Relaxed structures from a DFT study of In on Sc's site in ScAl7N8 (Cm)

They can include metastable forms and reference structures, such as a clean host or a free molecule. Learned potentials proposed many of the starting structures, and made any amorphous part.

A periodic cell (Al28InN32Sc3), relaxed in r2SCAN:
64
Lattice="-5.0116 6.3218 5.4805 5.0116 6.3218 -5.4805 -5.0257 6.3218 -5.484" pbc="T T T"
Al 0.02 11.045 -8.216
N -0.639 9.482 -7.427
Al -2.522 9.483 -7.328
Al -2.446 12.646 -7.313
N -0.529 12.646 -7.313
Al 0.028 6.324 -5.457
N 1.967 6.324 -5.468
Al -4.993 9.49 -5.462
N -3.039 9.48 -5.469
Sc -0.01 9.487 -5.492
N 2.06 9.488 -5.488
N -2.955 12.646 -5.488
Al -4.993 15.802 -5.462
N -3.039 15.812 -5.47
N -0.572 7.815 -4.495
Al -2.449 7.899 -4.536
Al 2.538 7.916 -4.543
N -5.621 8.024 -4.485
N -5.609 10.975 -4.5
Al -2.472 11.079 -4.544
N -0.59 11.158 -4.502
Al -2.472 14.213 -4.543
N -5.609 14.317 -4.5
N -5.622 17.267 -4.485
N -3.082 4.73 -2.734
Al 0.032 4.762 -2.734
N 1.937 4.757 -2.724
Al -4.991 7.926 -2.736
N -3.081 7.918 -2.734
Al 0.032 7.886 -2.733
N 1.937 7.891 -2.724
Al -4.988 11.045 -2.742
N -3.083 11.048 -2.733
Al 0.026 11.08 -2.744
Al -4.988 14.246 -2.742
N -3.083 14.244 -2.733
N -0.647 12.646 -1.978
N -0.63 6.324 -1.941
N -5.651 9.488 -1.946
Al -2.44 3.162 -1.831
N -0.523 3.161 -1.827
Al -2.513 6.324 -1.849
Al -7.534 9.487 -1.848
Al -2.441 9.486 -1.831
N -0.524 9.486 -1.828
Al -7.438 12.646 -1.843
N -5.529 12.646 -1.833
Al -2.528 12.646 -1.844
Al -4.985 6.324 0.02
N -3.032 6.324 0.009
Sc -0.004 6.324 -0.005
Sc -5.021 9.483 -0.011
N -2.952 9.482 -0.007
In -9.991 12.645 -0.018
N -7.879 12.646 -0.006
Al -2.466 4.729 0.939
Al -2.466 7.918 0.939
Al -7.461 11.071 0.945
Al -2.474 11.054 0.938
N -5.602 7.812 0.978
N -5.584 11.155 0.986
Al -4.985 7.889 2.736
N -3.076 4.762 2.754
N -3.076 7.887 2.754

A periodic cell (Al28InN32Sc3, charge +2), relaxed in r2SCAN:
64
Lattice="-5.0116 6.3218 5.4805 5.0116 6.3218 -5.4805 -5.0257 6.3218 -5.484" pbc="T T T"
N -0.821 11.803 -9.668
N -0.829 13.466 -9.658
Al 0.028 11.169 -8.096
N -0.626 9.534 -7.484
Al -2.499 9.494 -7.369
Al -2.455 12.645 -7.248
N -0.532 12.643 -7.096
Al -4.876 9.653 -5.64
Al -4.88 15.653 -5.634
N 2.128 9.406 -5.454
N -3.03 9.459 -5.486
Sc 0.028 9.477 -5.524
N -3.031 15.835 -5.486
N -3.011 12.646 -5.438
N -0.572 7.83 -4.509
Al 2.421 7.782 -4.513
Al -2.433 7.907 -4.514
N -5.592 10.883 -4.525
Al -2.457 11.085 -4.534
N -0.579 11.12 -4.512
Al -2.459 14.208 -4.535
N -5.594 14.416 -4.523
Al 0.018 4.786 -2.75
Al -4.961 11.005 -2.77
Al 0.033 11.058 -2.784
Al -4.961 14.286 -2.769
N -3.09 4.737 -2.719
N 1.898 4.772 -2.683
N -3.09 7.909 -2.721
Al 0.017 7.864 -2.748
N 1.896 7.876 -2.681
N -3.077 11.033 -2.744
N -3.077 14.258 -2.744
Al -4.984 7.795 -2.615
N -0.69 12.647 -2.077
N -5.639 9.432 -2.009
N -0.532 3.156 -1.858
N -0.632 6.324 -1.916
Al -7.512 9.474 -1.888
N -0.533 9.493 -1.855
Al -7.387 12.645 -1.914
N -5.517 12.645 -1.927
Al -2.579 12.646 -1.857
Al -2.444 3.145 -1.826
Al -2.504 6.323 -1.824
Al -2.446 9.503 -1.826
N -3.182 12.644 -0.055
Sc -0.055 6.328 0.034
Sc -4.988 9.494 -0.047
N -2.89 9.561 0.024
N -7.765 12.647 -0.029
Al -5.068 12.646 -0.033
Al -4.939 6.323 0.12
N -2.974 6.324 0.052
Al -2.452 4.682 0.943
Al -2.454 7.966 0.943
N -5.591 7.85 0.965
Al -7.447 11.064 0.966
N -5.586 11.141 0.97
Al -2.589 11.183 0.965
N -3.071 4.753 2.747
Al -4.979 7.913 2.693
N -3.072 7.894 2.747
In -4.759 6.337 5.185

A periodic cell (Al28InN32Sc3, charge -2), relaxed in r2SCAN:
64
Lattice="-5.0116 6.3218 5.4805 5.0116 6.3218 -5.4805 -5.0257 6.3218 -5.484" pbc="T T T"
Al -0.005 11.054 -8.238
N -0.64 9.474 -7.411
Al -2.517 9.475 -7.31
Al -2.444 12.644 -7.277
N -0.528 12.643 -7.275
N 1.825 6.322 -5.458
Sc 0 9.516 -5.475
N 2.049 9.492 -5.487
Sc -5.029 12.644 -5.457
N -2.953 12.644 -5.453
In -4.871 6.28 -5.437
Al -0.214 6.331 -5.45
Al -5.008 9.412 -5.436
N -3.037 9.472 -5.447
N -3.029 15.815 -5.45
Al -5.007 15.879 -5.429
Al -2.401 7.883 -4.534
Al 2.46 7.882 -4.533
N -5.734 8.014 -4.456
N -5.603 10.943 -4.525
Al -2.461 11.073 -4.516
N -0.585 11.172 -4.467
Al -2.462 14.216 -4.516
N -5.607 14.341 -4.523
N -0.49 7.931 -4.396
N -5.783 17.23 -4.422
Al -5.01 7.905 -2.764
Al -4.97 11.02 -2.773
Al -4.974 14.267 -2.771
N -3.085 4.733 -2.723
Al 0.032 4.74 -2.671
N 1.917 4.762 -2.657
N -3.081 7.913 -2.726
Al 0.046 7.911 -2.663
N 1.934 7.885 -2.665
N -3.08 11.019 -2.725
Al 0.011 11.118 -2.682
N -3.083 14.272 -2.726
N -5.443 12.642 -1.994
N -0.64 6.327 -1.908
N -5.649 9.486 -1.948
Al -7.369 12.648 -1.868
N -0.739 12.65 -1.948
N -0.53 3.14 -1.789
Al -2.442 3.168 -1.818
Al -2.521 6.323 -1.839
Al -7.525 9.494 -1.832
Al -2.444 9.479 -1.813
N -0.53 9.507 -1.783
Al -2.593 12.646 -1.802
N -7.173 12.673 -0.053
N -3.03 6.322 0.026
Sc -5.04 9.461 0.001
N -2.99 9.468 -0.012
Al -4.981 6.324 0.051
Al -2.456 4.712 0.943
Al -2.462 7.936 0.942
Al -7.454 11.122 0.928
N -5.598 7.798 1.011
Al -2.581 11.075 0.954
N -5.527 11.056 1.076
N -3.073 4.761 2.752
Al -5.004 7.854 2.791
N -3.078 7.887 2.752

A periodic cell (Al28InN32Sc3, charge -1, atomic moments summing to 0.6 μB), relaxed in r2SCAN:
64
Lattice="-5.0116 6.3218 5.4805 5.0116 6.3218 -5.4805 -5.0257 6.3218 -5.484" pbc="T T T"
Al 0.015 11.056 -8.214
N -0.64 9.489 -7.414
Al -2.518 9.481 -7.31
Al -2.44 12.645 -7.283
N -0.525 12.645 -7.276
N -2.708 6.319 -5.456
N 1.912 6.324 -5.455
Sc -0.004 9.49 -5.479
N 2.06 9.482 -5.475
Sc -5.022 12.643 -5.47
N -2.947 12.644 -5.46
Al -0.045 6.322 -5.444
Al -4.991 9.437 -5.445
N -3.029 9.484 -5.447
Al -4.991 15.848 -5.444
N -3.03 15.806 -5.446
N -0.554 7.838 -4.456
Al -2.434 7.9 -4.516
Al 2.52 7.901 -4.524
N -5.601 10.956 -4.504
Al -2.46 11.079 -4.515
N -0.579 11.153 -4.482
Al -2.459 14.21 -4.515
N -5.6 14.331 -4.505
N -5.647 17.293 -4.461
N -5.658 8.008 -4.448
N -3.081 4.729 -2.714
Al 0.039 4.754 -2.704
N 1.938 4.763 -2.694
Al -4.997 7.914 -2.728
N -3.081 7.916 -2.713
Al 0.036 7.89 -2.704
N 1.935 7.884 -2.691
Al -4.998 11.032 -2.74
N -3.102 11.031 -2.718
Al 0.024 11.092 -2.706
Al -4.997 14.257 -2.741
N -3.101 14.258 -2.718
N -0.729 12.639 -2.017
N -0.631 6.322 -1.922
N -5.651 9.481 -1.926
N -5.523 12.645 -1.855
Al -2.441 3.161 -1.812
N -0.528 3.165 -1.807
Al -2.512 6.322 -1.833
Al -7.529 9.486 -1.828
Al -2.44 9.485 -1.814
N -0.526 9.482 -1.807
Al -7.441 12.644 -1.821
Al -2.57 12.644 -1.83
In -9.94 12.66 -0.054
N -3.026 6.323 0.026
Sc -5.01 9.475 0.007
N -2.946 9.487 0.006
Al -4.98 6.323 0.053
Al -2.457 4.718 0.948
Al -2.455 7.927 0.948
N -5.589 7.813 1.005
Al -7.441 11.064 0.967
N -5.562 11.127 1.025
Al -2.485 11.07 0.954
N -3.067 4.756 2.759
Al -4.986 7.871 2.784
N -3.064 7.888 2.757

A periodic cell (Al56InN64Sc7), relaxed in r2SCAN:
128
Lattice="-10.0372 -6.3218 -0.0035 10.0372 -6.3218 0.0035 0.0141 -6.3218 10.9645" pbc="T T T"
Al 0.036 -9.482 0.031
N 1.991 -9.487 0.019
N -7.881 -6.322 -0.003
Al -4.973 -6.322 0.027
N -3.023 -6.321 0.017
N 2.065 -6.322 0.002
Al 5.034 -6.322 0.033
N 6.975 -6.322 0.019
Al 0.036 -3.163 0.031
N 1.991 -3.157 0.019
Al -2.475 -11.056 0.942
Al -7.456 -7.894 0.948
Al -2.464 -7.919 0.946
Al 7.562 -7.91 0.946
Al -2.464 -4.724 0.946
Al 2.58 -11.072 0.952
N -0.598 -10.942 1.006
N -0.579 -7.995 0.992
Al 2.549 -7.888 0.951
N -5.577 -7.814 0.989
N 4.43 -7.811 0.994
N -5.579 -4.829 0.989
Al 2.549 -4.756 0.951
N 4.43 -4.832 0.994
N -0.58 -4.648 0.992
N -0.597 -1.701 1.005
Al -4.989 -11.081 2.749
Al -10 -7.919 2.747
Al -4.976 -4.758 2.75
N -3.082 -11.079 2.756
Al 0.037 -11.046 2.751
N 1.947 -11.049 2.755
N -8.09 -7.916 2.751
Al -4.976 -7.884 2.75
N -3.07 -7.889 2.759
Al 0.031 -7.919 2.753
N 1.939 -7.917 2.761
Al 5.048 -7.883 2.753
N 6.955 -7.887 2.76
N -3.07 -4.755 2.759
Al 0.031 -4.724 2.753
N 1.939 -4.727 2.761
N -0.622 -9.485 3.545
N -5.639 -6.321 3.542
N 4.39 -6.321 3.549
N -0.622 -3.158 3.545
Al 2.515 -12.644 3.64
Al -2.506 -9.486 3.64
Al 7.531 -9.48 3.644
Al 2.507 -6.322 3.647
Al -2.436 -12.644 3.655
N -0.517 -12.644 3.663
Al -7.452 -9.483 3.657
N -5.535 -9.48 3.663
Al 2.585 -9.482 3.66
N 4.502 -9.484 3.667
Al -2.436 -6.321 3.661
N -0.52 -6.321 3.668
N -2.941 -12.644 5.481
Al 0.044 -12.644 5.511
N 1.996 -12.644 5.498
N -7.963 -9.484 5.48
Al -4.976 -9.483 5.511
N -3.023 -9.482 5.498
Sc 0.002 -9.48 5.478
N 2.074 -9.482 5.484
Al 5.062 -9.483 5.514
N 7.015 -9.483 5.501
Sc -5.015 -6.322 5.478
N -2.943 -6.321 5.485
Al 0.042 -6.322 5.514
N 1.994 -6.322 5.505
Sc 5.023 -6.322 5.481
Sc 0.002 -3.165 5.478
Al -2.455 -14.21 6.426
Al 2.561 -14.239 6.427
Al -2.455 -11.077 6.426
Al 7.58 -11.077 6.434
Al -7.473 -11.049 6.426
Al 2.562 -11.048 6.426
Al -2.458 -7.888 6.43
Al 2.564 -7.917 6.429
N -0.572 -14.133 6.467
N -0.572 -11.155 6.466
N -5.59 -10.97 6.471
N 4.444 -10.97 6.473
N -5.593 -7.996 6.469
N 4.447 -7.996 6.474
N -0.574 -7.809 6.474
N -0.573 -4.835 6.474
Al -4.968 -14.244 8.227
N -3.062 -14.241 8.237
Al 0.038 -14.206 8.228
N 1.947 -14.212 8.238
Al -9.995 -11.081 8.229
N -8.085 -11.082 8.239
Al 0.038 -11.081 8.227
N 1.947 -11.076 8.238
Al -4.968 -11.043 8.228
N -3.062 -11.047 8.237
Al 5.056 -11.045 8.233
N 6.963 -11.048 8.243
Al -4.981 -7.92 8.229
N -3.074 -7.918 8.239
Al 0.042 -7.885 8.231
N 1.952 -7.885 8.242
N -0.615 -12.643 9.027
N -5.635 -9.485 9.024
N 4.402 -9.48 9.027
N -0.634 -6.322 8.999
Al -2.424 -15.806 9.139
N -0.505 -15.805 9.146
Al 2.519 -15.806 9.125
Al -7.421 -12.644 9.129
N -5.511 -12.644 9.138
Al -2.499 -12.644 9.122
Al 2.584 -12.644 9.14
N 4.5 -12.643 9.145
Al 7.522 -12.644 9.133
Al -2.423 -9.481 9.139
N -0.505 -9.482 9.147
Al 2.52 -9.482 9.125
N -2.936 -15.806 10.962
In -9.98 -12.643 10.958
Sc 0.007 -12.644 10.961
Sc -5.003 -9.478 10.958
N -2.937 -9.481 10.961
Sc 5.035 -9.487 10.961

A periodic cell (Al28InN32Sc3), relaxed in HSE06:
64
Lattice="-5.0116 6.3218 5.4805 5.0116 6.3218 -5.4805 -5.0257 6.3218 -5.484" pbc="T T T"
Al 0.019 11.044 -8.217
N -0.637 9.482 -7.42
Al -2.523 9.483 -7.328
Al -2.447 12.646 -7.312
N -0.53 12.646 -7.312
N -2.874 6.324 -5.485
Al 0.028 6.324 -5.457
N 1.968 6.324 -5.468
Al -4.993 9.49 -5.461
N -3.039 9.48 -5.469
Sc -0.009 9.487 -5.492
N 2.053 9.488 -5.487
N -2.962 12.646 -5.487
Al -4.993 15.802 -5.461
N -3.039 15.812 -5.469
N -0.57 7.82 -4.499
Al -2.449 7.899 -4.536
Al 2.538 7.916 -4.543
N -5.619 8.019 -4.488
N -5.607 10.98 -4.504
Al -2.472 11.079 -4.544
N -0.587 11.152 -4.505
Al -2.472 14.213 -4.544
N -5.607 14.312 -4.504
N -5.619 17.273 -4.488
N -3.08 4.73 -2.734
Al 0.031 4.762 -2.734
N 1.938 4.756 -2.724
Al -4.992 7.926 -2.737
N -3.08 7.918 -2.734
Al 0.031 7.886 -2.734
N 1.938 7.891 -2.724
Al -4.989 11.045 -2.743
N -3.082 11.048 -2.733
Al 0.026 11.081 -2.745
Al -4.989 14.247 -2.743
N -3.082 14.243 -2.733
N -0.644 12.646 -1.971
N -0.627 6.324 -1.935
N -5.649 9.488 -1.94
Al -2.441 3.162 -1.83
N -0.525 3.161 -1.827
Al -2.513 6.324 -1.849
Al -7.535 9.487 -1.848
Al -2.442 9.486 -1.83
N -0.525 9.486 -1.827
Al -7.439 12.646 -1.842
N -5.53 12.646 -1.832
Al -2.528 12.646 -1.843
Al -4.985 6.324 0.02
N -3.031 6.324 0.01
Sc -0.004 6.324 -0.005
Sc -5.02 9.483 -0.011
N -2.958 9.482 -0.006
In -9.99 12.646 -0.018
Al -2.466 4.73 0.939
Al -2.466 7.918 0.939
Al -7.461 11.071 0.944
Al -2.474 11.054 0.937
N -5.599 7.817 0.975
N -5.582 11.149 0.982
Al -4.986 7.889 2.735
N -3.075 4.761 2.754
N -3.075 7.887 2.753

A periodic cell (Al28InN32Sc3, charge +1, net moment 1 μB), relaxed in HSE06:
64
Lattice="-5.0116 6.3218 5.4805 5.0116 6.3218 -5.4805 -5.0257 6.3218 -5.484" pbc="T T T"
Al 0.02 11.048 -8.2
N -0.639 9.487 -7.418
Al -2.523 9.487 -7.332
Al -2.452 12.646 -7.312
N -0.533 12.646 -7.313
Al -2.523 15.806 -7.332
N -2.839 6.325 -5.478
Al 0.034 6.324 -5.458
N 1.977 6.324 -5.47
Al -4.992 9.504 -5.468
N -3.042 9.491 -5.471
Sc -0.014 9.486 -5.493
N 2.055 9.479 -5.483
N -2.966 12.646 -5.491
Al -4.991 15.788 -5.468
N -3.042 15.801 -5.471
N -0.595 7.809 -4.503
Al -2.469 7.949 -4.507
Al 2.532 7.92 -4.539
N -5.595 8.023 -4.487
N -5.611 10.978 -4.502
Al -2.472 11.091 -4.545
N -0.588 11.149 -4.507
Al -2.472 14.202 -4.545
N -5.61 14.314 -4.502
N -5.595 17.269 -4.487
Al 0.027 11.071 -2.753
N -3.084 4.727 -2.721
Al 0.021 4.768 -2.731
N 1.935 4.757 -2.734
Al -4.991 7.923 -2.72
N -3.084 7.922 -2.721
Al 0.021 7.881 -2.732
N 1.935 7.891 -2.734
Al -4.994 11.036 -2.745
N -3.083 11.054 -2.73
N -3.083 14.239 -2.73
Al -4.994 14.257 -2.745
N -0.628 12.646 -1.977
N -0.629 6.325 -1.933
N -5.65 9.484 -1.938
Al -7.446 12.646 -1.897
Al -2.534 12.646 -1.852
Al -2.441 3.157 -1.823
N -0.524 3.164 -1.829
Al -2.514 6.325 -1.84
Al -2.441 9.492 -1.823
N -0.524 9.485 -1.83
N -5.539 12.646 -1.824
Al -4.99 6.325 0.022
N -3.037 6.324 0.012
Sc -0.008 6.324 0
Sc -5.026 9.485 -0.013
N -2.956 9.492 -0.003
In -0.029 12.646 -0.015
Al -2.468 4.729 0.932
Al -2.467 7.92 0.932
Al -2.48 11.051 0.941
N -5.6 7.822 0.974
Al -7.481 11.022 0.973
N -5.606 11.161 0.978
N -3.077 4.758 2.749
Al -4.984 7.9 2.728
N -3.077 7.891 2.749

A periodic cell (Al28InN32Sc3, charge +2), relaxed in HSE06:
64
Lattice="-5.0116 6.3218 5.4805 5.0116 6.3218 -5.4805 -5.0257 6.3218 -5.484" pbc="T T T"
N -0.824 11.813 -9.673
N -0.83 13.461 -9.666
Al 0.025 11.173 -8.105
N -0.619 9.539 -7.476
Al -2.494 9.496 -7.365
Al -2.451 12.646 -7.253
N -0.528 12.644 -7.095
Al -4.877 9.654 -5.636
Al -4.88 15.649 -5.631
N 2.117 9.404 -5.453
N -3.034 9.46 -5.483
Sc 0.025 9.474 -5.522
N -3.034 15.833 -5.483
N -3.018 12.646 -5.445
N -0.573 7.834 -4.51
Al 2.419 7.777 -4.513
Al -2.436 7.901 -4.517
N -5.59 10.891 -4.528
Al -2.455 11.089 -4.535
N -0.573 11.112 -4.514
Al -2.456 14.203 -4.536
N -5.592 14.407 -4.526
Al 0.016 4.787 -2.751
Al -4.959 10.999 -2.771
Al 0.034 11.06 -2.784
Al -4.959 14.292 -2.769
N -3.089 4.739 -2.719
N 1.896 4.77 -2.682
N -3.089 7.908 -2.72
Al 0.015 7.863 -2.748
N 1.895 7.878 -2.681
N -3.074 11.031 -2.744
N -3.074 14.26 -2.744
Al -4.987 7.792 -2.625
N -0.683 12.647 -2.072
N -5.632 9.428 -2
N -0.529 3.156 -1.853
N -0.63 6.324 -1.909
Al -7.507 9.473 -1.884
N -0.53 9.494 -1.851
Al -7.378 12.645 -1.914
N -5.509 12.645 -1.934
Al -2.575 12.645 -1.861
Al -2.443 3.147 -1.823
Al -2.503 6.323 -1.821
Al -2.444 9.5 -1.824
N -3.193 12.645 -0.061
Sc -0.053 6.328 0.032
Sc -4.99 9.497 -0.044
N -2.898 9.564 0.025
N -7.781 12.647 -0.035
Al -5.079 12.646 -0.036
Al -4.941 6.323 0.124
N -2.973 6.324 0.056
Al -2.454 4.679 0.943
Al -2.456 7.969 0.942
N -5.586 7.858 0.964
Al -7.45 11.069 0.964
N -5.586 11.136 0.969
Al -2.592 11.189 0.966
N -3.067 4.752 2.749
Al -4.978 7.911 2.694
N -3.067 7.896 2.749
In -4.769 6.333 5.189

A periodic cell (Al28InN32Sc3, charge -2), relaxed in HSE06:
64
Lattice="-5.0116 6.3218 5.4805 5.0116 6.3218 -5.4805 -5.0257 6.3218 -5.484" pbc="T T T"
Al -0.006 11.052 -8.233
N -0.638 9.472 -7.402
Al -2.52 9.472 -7.31
Al -2.445 12.643 -7.274
N -0.53 12.643 -7.272
N 1.839 6.322 -5.454
Sc 0.002 9.521 -5.474
N 2.044 9.495 -5.489
Sc -5.031 12.644 -5.457
N -2.963 12.644 -5.451
N -3.028 15.815 -5.451
Al -0.198 6.334 -5.447
Al -5.009 9.417 -5.438
N -3.036 9.471 -5.448
Al -5.008 15.877 -5.429
Al -2.392 7.886 -4.535
Al 2.459 7.887 -4.532
N -5.73 8.012 -4.456
N -5.601 10.948 -4.529
Al -2.462 11.072 -4.517
N -0.582 11.168 -4.469
Al -2.464 14.218 -4.517
N -5.606 14.334 -4.527
N -0.481 7.939 -4.399
N -5.791 17.225 -4.417
Al -5.009 7.905 -2.759
Al -4.973 11.018 -2.775
Al -4.978 14.267 -2.772
N -3.084 4.733 -2.724
Al 0.027 4.742 -2.673
N 1.915 4.761 -2.654
N -3.08 7.912 -2.73
Al 0.046 7.912 -2.663
N 1.936 7.884 -2.665
N -3.081 11.018 -2.727
Al 0.01 11.117 -2.68
N -3.085 14.271 -2.728
N -5.445 12.641 -1.998
N -0.746 12.651 -1.951
N -0.636 6.328 -1.899
N -5.649 9.485 -1.941
Al -7.371 12.648 -1.862
N -0.531 3.141 -1.789
Al -2.442 3.168 -1.821
Al -2.521 6.323 -1.841
Al -7.529 9.495 -1.833
Al -2.446 9.477 -1.814
N -0.532 9.506 -1.781
Al -2.601 12.645 -1.804
N -7.142 12.68 -0.051
N -3.027 6.322 0.025
Sc -5.044 9.46 0.002
N -3.002 9.464 -0.014
In -9.881 12.593 0.039
Al -4.98 6.324 0.052
Al -2.457 4.713 0.944
Al -2.465 7.937 0.943
Al -7.455 11.128 0.923
N -5.596 7.802 1.007
Al -2.589 11.066 0.957
N -5.522 11.053 1.071
N -3.072 4.761 2.75
Al -5.006 7.856 2.791
N -3.078 7.886 2.752

A periodic cell (Al28InN32Sc3, charge -1, net moment 1 μB), relaxed in HSE06:
64
Lattice="-5.0116 6.3218 5.4805 5.0116 6.3218 -5.4805 -5.0257 6.3218 -5.484" pbc="T T T"
Al 0.016 11.07 -8.229
N -0.634 9.496 -7.439
Al -2.517 9.479 -7.321
Al -2.442 12.646 -7.281
N -0.527 12.646 -7.267
N 1.929 6.328 -5.455
In -4.927 6.46 -5.548
Al -4.976 9.397 -5.469
N -2.994 9.493 -5.452
Sc -0.034 9.482 -5.498
N 2.023 9.484 -5.478
Sc -5.027 12.63 -5.47
N -2.958 12.644 -5.459
Al -0.014 6.316 -5.445
Al -4.991 15.832 -5.449
N -3.034 15.801 -5.443
N -0.562 7.826 -4.472
Al -2.447 7.886 -4.531
Al 2.491 7.915 -4.508
N -5.597 10.948 -4.507
Al -2.461 11.08 -4.518
N -0.573 11.139 -4.502
Al -2.457 14.206 -4.511
N -5.591 14.32 -4.51
N -5.591 17.344 -4.513
N -5.708 8.048 -4.372
N -3.089 4.736 -2.718
Al 0.037 4.765 -2.713
N 1.95 4.763 -2.71
Al -5.007 7.929 -2.687
N -3.086 7.913 -2.718
Al 0.022 7.885 -2.707
N 1.915 7.886 -2.677
Al -5.003 11.023 -2.739
N -3.107 11.027 -2.723
Al 0.022 11.063 -2.737
N -3.093 14.248 -2.714
Al -4.992 14.253 -2.746
N -0.725 12.582 -2.017
N -0.629 6.323 -1.914
N -5.645 9.494 -1.874
Al -2.452 3.171 -1.815
N -0.552 3.198 -1.825
Al -2.513 6.32 -1.833
Al -7.528 9.482 -1.817
Al -2.441 9.484 -1.819
N -0.527 9.48 -1.815
Al -7.432 12.646 -1.825
N -5.52 12.645 -1.845
Al -2.566 12.631 -1.832
N -3.02 6.318 0.027
Sc -4.995 9.47 0.042
N -2.934 9.492 0.009
N -7.774 12.603 0.023
Al -4.977 6.326 0.062
Al -2.448 7.921 0.943
Al -2.449 11.082 0.94
Al -2.456 4.708 0.95
N -5.582 7.813 1.029
Al -7.442 11.049 0.971
N -5.559 11.132 1.012
N -3.043 7.885 2.744
N -3.07 4.753 2.769
Al -4.973 7.865 2.844

A periodic cell (Al28InN32Sc3), relaxed in DD-RSH-CAM:
64
Lattice="-5.0116 6.3218 5.4805 5.0116 6.3218 -5.4805 -5.0257 6.3218 -5.484" pbc="T T T"
Al 0.019 11.046 -8.222
N -0.633 9.486 -7.419
Al -2.518 9.484 -7.331
Al -2.444 12.646 -7.31
N -0.529 12.645 -7.307
Al 0.014 6.324 -5.457
N 1.955 6.323 -5.47
Al -4.993 9.482 -5.458
N -3.035 9.483 -5.47
Sc -0.007 9.486 -5.49
N 2.056 9.486 -5.489
N -2.962 12.646 -5.485
Al -4.993 15.808 -5.457
N -3.036 15.809 -5.47
N -0.576 7.822 -4.499
Al -2.455 7.894 -4.538
Al 2.536 7.914 -4.542
N -5.626 8.021 -4.486
N -5.604 10.976 -4.507
Al -2.467 11.082 -4.54
N -0.585 11.151 -4.501
Al -2.468 14.21 -4.541
N -5.604 14.314 -4.507
N -5.626 17.271 -4.486
N -3.081 4.731 -2.733
Al 0.029 4.765 -2.737
N 1.935 4.758 -2.723
Al -4.993 7.923 -2.741
N -3.081 7.917 -2.733
Al 0.029 7.883 -2.738
N 1.935 7.89 -2.723
Al -4.99 11.039 -2.746
N -3.083 11.047 -2.731
Al 0.027 11.084 -2.741
N -3.083 14.244 -2.731
Al -4.99 14.253 -2.746
N -0.647 12.646 -1.974
N -0.628 6.324 -1.935
N -5.644 9.484 -1.939
Al -2.435 3.164 -1.831
N -0.52 3.163 -1.827
Al -2.513 6.324 -1.849
Al -7.529 9.486 -1.85
Al -2.434 9.484 -1.831
N -0.519 9.485 -1.827
Al -7.436 12.645 -1.843
N -5.527 12.646 -1.841
Al -2.527 12.646 -1.844
Al -4.988 6.324 0.027
N -3.031 6.324 0.012
Sc -0.005 6.324 -0.005
Sc -5.019 9.483 -0.01
N -2.956 9.484 -0.009
In -9.999 12.646 -0.015
N -7.89 12.646 -0.009
Al -2.461 4.726 0.937
Al -2.461 7.922 0.937
Al -7.466 11.076 0.942
Al -2.475 11.055 0.938
N -5.596 7.819 0.98
N -5.587 11.148 0.982
Al -4.984 7.885 2.74
N -3.073 4.759 2.751
N -3.073 7.888 2.752

A periodic cell (Al28InN32Sc3, charge -1, net moment 1 μB), relaxed in DD-RSH-CAM:
64
Lattice="-5.0116 6.3218 5.4805 5.0116 6.3218 -5.4805 -5.0257 6.3218 -5.484" pbc="T T T"
Al 0.017 11.069 -8.231
N -0.634 9.499 -7.438
Al -2.516 9.481 -7.322
Al -2.441 12.646 -7.28
N -0.528 12.647 -7.268
In -4.935 6.447 -5.555
N 1.925 6.327 -5.455
Al -4.98 9.399 -5.464
N -2.999 9.491 -5.452
Sc -0.03 9.482 -5.498
N 2.028 9.481 -5.474
Sc -5.025 12.63 -5.469
N -2.955 12.643 -5.456
N -2.767 6.285 -5.449
Al -0.019 6.315 -5.442
Al -4.989 15.839 -5.446
N -3.032 15.801 -5.442
N -0.563 7.826 -4.471
Al -2.447 7.884 -4.527
Al 2.501 7.912 -4.509
N -5.599 10.947 -4.507
Al -2.458 11.079 -4.517
N -0.571 11.138 -4.5
Al -2.452 14.205 -4.509
N -5.588 14.324 -4.514
N -5.595 17.344 -4.511
N -5.699 8.038 -4.38
N -3.088 4.734 -2.715
Al 0.037 4.766 -2.716
N 1.948 4.765 -2.708
Al -5.004 7.927 -2.694
N -3.084 7.915 -2.714
Al 0.025 7.883 -2.709
N 1.918 7.886 -2.679
Al -5.005 11.021 -2.74
N -3.111 11.026 -2.723
Al 0.021 11.067 -2.734
N -3.098 14.25 -2.715
Al -4.996 14.258 -2.748
N -0.734 12.582 -2.026
N -0.629 6.324 -1.916
N -5.646 9.49 -1.881
Al -2.45 3.169 -1.812
N -0.55 3.198 -1.823
Al -2.513 6.319 -1.834
Al -7.528 9.483 -1.817
Al -2.439 9.486 -1.817
N -0.526 9.479 -1.813
Al -7.439 12.648 -1.819
N -5.523 12.646 -1.846
Al -2.567 12.632 -1.835
N -3.018 6.321 0.027
Sc -4.994 9.472 0.038
N -2.932 9.493 0.009
Al -4.977 6.324 0.063
Al -2.455 4.708 0.949
Al -2.443 7.924 0.945
Al -2.452 11.082 0.94
N -5.579 7.813 1.026
Al -7.446 11.055 0.973
N -5.563 11.131 1.013
N -3.041 7.89 2.743
N -3.07 4.751 2.767
Al -4.973 7.861 2.841
